Relaxed surfaces of NbInO3 (Fd-3m)

Miller indices refer to the conventional cell with roughly a = 10.6 Å. A slab's termination, or an adsorbate's site, needn't be the most stable one. Unless it was free, the lattice is the bulk crystal's, which may come from another functional.

A (111) slab (16 In, 16 Nb and 48 O atoms), relaxed in r2SCAN with the first 28 atoms held:
80
Lattice="7.4794 0 0 0 12.9548 0 0 0 26.9939" pbc="T T F"
Nb 0 0 11.581
Nb 3.74 0 11.581
Nb 1.87 3.239 11.581
In 5.61 3.239 11.581
Nb 0 6.477 11.581
Nb 3.74 6.477 11.581
In 1.87 9.716 11.581
Nb 5.61 9.716 11.581
O 0.458 1.895 11.97
O 3.282 1.895 11.97
O 5.61 5.927 11.97
O 4.198 8.372 11.97
O 7.021 8.372 11.97
O 1.87 12.404 11.97
O 1.87 3.768 13.497
O 0.458 6.213 13.497
O 3.282 6.213 13.497
O 5.61 10.245 13.497
O 4.198 12.69 13.497
O 7.021 12.69 13.497
In 0 2.159 14.634
In 3.74 2.159 14.634
Nb 1.87 5.398 14.634
In 5.61 5.398 14.634
In 0 8.637 14.634
In 3.74 8.637 14.634
In 1.87 11.875 14.634
Nb 5.61 11.875 14.634
O 5.647 7.596 7.067
O 2.122 1.623 7.169
In 3.078 3.6 7.858
O 1.495 11.825 8.151
In 6.669 11.37 8.499
In 1.978 7.062 8.556
In 2.993 10.308 8.598
Nb 1.831 0.693 8.673
In 7.464 4.103 8.833
Nb 5.634 7.553 8.793
In 5.486 1.41 8.903
O 3.465 0.299 9.549
O 7.099 6.593 9.543
O 4.083 6.751 9.541
O 0.116 0.573 9.598
O 5.779 9.268 9.556
O 1.867 2.636 9.651
O 7.005 11.118 11.018
O 0.445 4.578 11.095
O 1.854 7.019 11.056
O 4.218 11.055 11.121
O 5.578 0.578 11.167
O 3.251 4.623 11.192
O 6.934 10.947 15.604
O 5.568 0.491 15.671
O 3.484 4.642 15.671
O 2.024 7.11 15.701
O 3.995 10.974 15.683
O 0.656 4.662 15.797
O 0.4 8.798 16.958
In 1.038 0.63 17.067
O 4.323 2.516 17.248
O 1.731 11.442 17.276
Nb 3.793 4.364 17.515
Nb 3.696 10.845 17.547
O 7.172 2.331 17.619
Nb 1.853 7.498 17.561
O 5.667 4.849 17.823
O 3.345 6.294 17.934
O 5.429 10.219 17.943
Nb 7.388 10.553 17.854
O 2.916 9.073 17.986
O 6.925 12.597 18.037
Nb 5.459 1.079 18.091
O 4.053 12.59 18.126
O 2.108 3.897 18.203
Nb 0.123 4.201 18.263
O 0.598 6.318 18.289
In 5.704 7.135 18.993
O 0.354 10.046 19.433
O 5.352 1.563 19.713
O 7.343 4.085 19.931

A (311) slab (16 In, 16 Nb and 48 O atoms), relaxed in r2SCAN with the first 31 atoms held:
80
Lattice="7.4794 0 0 -3.7397 12.4032 0 0 0 26.7554" pbc="T T F"
O 0.458 0.713 10.986
O 3.282 0.713 10.986
O 1.87 7.053 11.767
O -0.458 8.606 11.783
O 4.198 8.606 11.783
O -1.87 10.988 12.19
Nb 1.87 0.564 12.377
In 5.61 0.564 12.377
Nb 0 6.765 12.377
Nb 3.74 6.765 12.377
O 1.87 2.543 12.565
O 0.458 4.925 12.971
O 3.282 4.925 12.971
O -1.87 6.478 12.987
O 0.458 0.414 13.768
O 3.282 0.414 13.768
Nb 1.87 3.946 13.972
In 5.61 3.946 13.972
In 0 10.148 13.972
In 3.74 10.148 13.972
O 0.458 7.479 14.175
O 3.282 7.479 14.175
O 5.61 1.415 14.957
O 0.458 2.968 14.972
O 3.282 2.968 14.972
O 1.87 5.35 15.379
Nb 0 1.128 15.566
Nb 3.74 1.128 15.566
In -1.87 7.329 15.566
Nb 1.87 7.329 15.566
O 1.87 9.308 15.754
In 1.87 2.612 7.532
O 0.223 11.578 7.474
O 3.517 11.578 7.474
In 0.159 9.412 7.705
In 3.581 9.412 7.705
O -0.419 1.994 8.231
O 4.159 1.994 8.231
O -0.662 4.834 8.319
O 4.402 4.834 8.319
Nb 5.61 3.213 8.532
In 1.87 5.646 8.485
O 1.87 0.684 8.608
Nb -0.008 0.096 9.017
Nb 3.748 0.096 9.017
O -1.87 7.985 9.177
Nb 5.61 6.13 9.325
O 5.61 0.06 9.61
O -0.496 10.584 9.764
O 4.236 10.584 9.764
O 5.61 3.267 10.385
O -0.506 5.965 10.641
O 4.245 5.965 10.641
Nb -1.87 9.696 10.798
In 0.37 3.53 10.88
In 3.37 3.53 10.88
In 1.87 9.41 10.936
O 1.87 0.893 16.192
O 0.52 11.807 16.239
O 3.22 11.807 16.239
O 0.44 7.157 17
O 3.3 7.157 17
In -1.87 10.204 17.308
Nb 1.87 10.628 17.319
O -0.3 1.892 17.488
O 4.04 1.892 17.488
In 0.225 4.51 17.675
In 3.515 4.51 17.675
O 0.378 9.72 18.075
O 3.361 9.72 18.075
In 1.87 0.754 18.455
Nb 5.61 1.453 18.508
Nb 0.086 7.709 18.782
Nb 3.654 7.709 18.782
O -1.87 8.297 18.819
O 1.87 12.004 18.762
O -0.218 6.047 19.348
O 3.958 6.047 19.348
O 1.87 7.926 19.519
O 5.61 2.369 19.968

A (331) slab (20 In, 20 Nb and 60 O atoms), relaxed in r2SCAN with the first 39 atoms held:
100
Lattice="7.4794 0 0 3.7397 16.301 0 0 0 26.6039" pbc="T T F"
Nb 1.87 3.861 11.173
In 5.61 3.861 11.173
Nb 3.74 12.011 11.173
Nb 7.479 12.011 11.173
O 9.349 11.355 11.327
O 3.282 2.679 11.922
O 7.938 2.679 11.922
O 5.61 8.781 11.934
O 3.282 13.622 12.243
O 7.938 13.622 12.243
In 3.74 6.864 12.386
In 7.479 6.864 12.386
In 5.61 15.014 12.386
Nb 9.349 15.014 12.386
O 4.198 0.105 12.529
O 7.021 0.105 12.529
O 1.87 4.946 12.838
O 4.198 11.048 12.85
O 7.021 11.048 12.85
O 5.61 2.372 13.445
Nb 3.74 1.716 13.599
Nb 7.479 1.716 13.599
Nb 5.61 9.866 13.599
In 9.349 9.866 13.599
O 1.87 1.06 13.754
O 4.198 8.685 14.349
O 7.021 8.685 14.349
O 9.349 14.787 14.361
O 3.282 3.327 14.67
O 7.938 3.327 14.67
Nb 1.87 4.719 14.813
In 5.61 4.719 14.813
In 3.74 12.869 14.813
In 7.479 12.869 14.813
O 3.282 6.111 14.955
O 7.938 6.111 14.955
O 4.198 0.753 15.277
O 7.021 0.753 15.277
O 5.61 10.952 15.265
In 5.61 3.932 6.601
O 3.297 2.283 7.045
O 7.922 2.283 7.045
O 3.229 4.997 7.355
O 7.99 4.997 7.355
Nb 1.87 3.334 7.488
In 3.596 11.004 7.826
In 7.623 11.004 7.826
In 5.61 13.954 7.952
O 7.895 15.083 7.984
O 10.804 15.083 7.984
O 5.61 10.202 8.328
O 5.61 5.449 8.666
In 3.963 0.94 8.803
In 7.256 0.94 8.803
Nb 3.668 6.04 8.836
Nb 7.551 6.04 8.836
O 1.87 6.841 8.848
Nb 9.349 14.255 8.855
O 4.334 7.775 9.267
O 6.885 7.775 9.267
O 1.87 3.025 9.352
O 3.241 12.78 9.425
O 7.978 12.78 9.425
Nb 5.61 9.137 9.884
O 3.859 10.178 10.214
O 7.361 10.178 10.214
O 3.312 5.09 10.425
O 7.907 5.09 10.425
O 9.349 15.262 10.371
In 9.349 9.068 10.647
O 5.61 12.424 10.852
O 9.349 8.422 15.869
Nb 3.729 7.721 16.039
Nb 7.49 7.721 16.039
Nb 9.349 16.073 16.117
In 1.87 0.597 16.303
O 5.61 7.055 16.288
O 1.87 4.329 16.8
O 3.394 14.724 16.929
O 7.825 14.724 16.929
O 4.196 9.303 17.155
O 7.023 9.303 17.155
O 3.915 12.102 17.182
O 7.304 12.102 17.182
Nb 5.61 10.562 17.307
O 5.61 0.606 17.683
In 3.971 2.963 17.736
In 7.248 2.963 17.736
O 3.175 6.927 17.732
O 8.045 6.927 17.732
Nb 3.733 13.532 18.235
Nb 7.486 13.532 18.235
Nb 1.87 5.423 18.332
In 9.349 9.2 18.404
In 5.61 6.52 18.848
O 5.61 13.961 18.756
O 5.61 11.11 18.987
O 9.349 13.438 18.952
O 3.328 4.616 19.136
O 7.891 4.616 19.136
